Relaxed surfaces of ZnMgSe2 (P-4m2)

Miller indices refer to the conventional cell with roughly a = 4.1 Å, c = 5.8 Å. A slab's termination, or an adsorbate's site, needn't be the most stable one. Unless it was free, the lattice is the bulk crystal's, which may come from another functional.

A (100) slab (4 Mg, 8 Se and 4 Zn atoms), relaxed in r2SCAN+rVV10 with the first 8 atoms held:
16
Lattice="4.0797 0 0 0 5.817 0 0 0 28.5989" pbc="T T F"
Mg 2.04 2.909 11.24
Se 0 4.438 11.24
Zn 0 0 13.28
Se 2.04 1.379 13.28
Mg 2.04 2.909 15.319
Se 0 4.438 15.319
Zn 0 0 17.359
Se 2.04 1.379 17.359
Se 0 4.589 7.02
Mg 2.04 3.289 7.555
Zn 0 5.782 9.133
Se 2.04 1.375 9.195
Se 0 4.373 19.349
Mg 2.04 2.842 19.497
Zn 0 0.354 20.94
Se 2.04 1.409 21.608

A (112) slab (7 Mg, 14 Se and 7 Zn atoms), relaxed in r2SCAN+rVV10:
28
Lattice="5.7696 0 0 0 8.193 0 0 0 26.7147" pbc="T T F"
Se 1.483 8.162 7.031
Se 1.317 4.202 7.09
Mg 2.601 2.123 7.609
Zn 2.53 6.147 7.715
Mg 0.077 0.027 9.147
Zn 0.097 4.128 9.189
Se 4.395 6.118 9.235
Se 4.416 2.139 9.335
Se 1.509 4.097 11.241
Se 1.483 0.104 11.327
Zn 2.948 2.09 11.325
Mg 2.952 6.206 11.343
Se 4.405 2.059 13.295
Zn 0.086 0.067 13.357
Mg 0.076 4.164 13.357
Se 4.405 6.269 13.42
Se 1.483 0.031 15.388
Mg 2.952 2.121 15.372
Zn 2.948 6.237 15.39
Se 1.509 4.231 15.474
Se 4.416 6.188 17.38
Se 4.395 2.21 17.48
Zn 0.097 4.199 17.526
Mg 0.077 0.107 17.568
Zn 2.53 2.18 19
Mg 2.601 6.205 19.106
Se 1.317 4.125 19.625
Se 1.483 0.165 19.684

A (001) slab (6 Mg, 12 Se and 6 Zn atoms), relaxed in r2SCAN+rVV10:
24
Lattice="5.7696 0 0 0 5.7696 0 0 0 31.7711" pbc="T T F"
Zn 0 0 8.367
Se 1.585 1.585 8.486
Se 4.185 4.185 8.486
Mg 2.885 0 10.059
Mg 0 2.885 10.059
Se 4.338 1.432 11.597
Se 1.432 4.338 11.597
Zn 0 0 12.991
Zn 2.885 2.885 12.961
Se 1.448 1.448 14.356
Se 4.322 4.322 14.356
Mg 2.885 0 15.886
Mg 0 2.885 15.886
Se 4.333 1.437 17.415
Se 1.437 4.333 17.415
Zn 0 0 18.81
Zn 2.885 2.885 18.781
Se 1.453 1.453 20.174
Se 4.317 4.317 20.174
Mg 2.885 0 21.713
Mg 0 2.885 21.713
Se 4.47 1.3 23.286
Se 1.3 4.47 23.286
Zn 2.885 2.885 23.404

A (113) slab (14 Mg, 28 Se and 14 Zn atoms), relaxed in r2SCAN+rVV10 with the first 22 atoms held:
56
Lattice="10.8193 0 0 -3.0767 11.1214 0 0 0 25.5849" pbc="T T F"
Se 7.052 0.454 10.843
Se 5.514 6.015 10.843
Zn 7.793 5.149 11.183
Zn 6.255 10.71 11.183
Se 0.023 1.503 11.523
Se -1.515 7.064 11.523
Mg 2.384 0.659 11.988
Mg 0.845 6.22 11.988
Se 3.975 2.596 12.452
Se 2.437 8.157 12.452
Zn 6.255 1.73 12.792
Zn 4.717 7.291 12.792
Se 7.766 3.645 13.133
Se 6.228 9.206 13.133
Mg -0.693 2.801 13.597
Mg -2.231 8.362 13.597
Se 0.898 4.738 14.062
Se -0.64 10.299 14.062
Zn 3.178 3.872 14.402
Zn 1.64 9.433 14.402
Se 6.228 0.226 14.742
Se 4.689 5.787 14.742
Se -0.949 7.792 7.395
Se 0.89 1.667 7.526
Mg -1.749 10.312 8.026
Se 2.937 8.458 8.128
Se 4.754 3.16 8.178
Zn 1.074 6.999 8.432
Zn 3.056 1.607 8.464
Mg 5.084 7.679 9.026
Se 8.631 4.102 9.116
Se 6.878 9.44 9.144
Mg 6.88 2.366 9.198
Zn -0.074 2.93 9.444
Zn -2.117 7.838 9.408
Se 1.445 4.996 9.819
Se 0.076 10.685 9.85
Mg 3.841 4.147 10.342
Mg 2.36 9.656 10.302
Mg 5.552 10.662 15.241
Mg 7.059 4.94 15.281
Se 8.439 7.044 15.742
Se 10.274 1.46 15.782
Zn 1.83 0.476 16.148
Zn 0.96 5.678 16.19
Se 1.686 7.996 16.417
Mg 5.474 1.926 16.456
Se 3.072 2.553 16.481
Mg 4.129 7.495 16.472
Zn 7.568 8.903 17.133
Zn 9.442 3.324 17.157
Se 7.088 3.573 17.41
Se 5.326 9.391 17.459
Mg -0.607 7.624 17.568
Se -1.407 10.013 18.071
Se -0.044 5.051 18.192
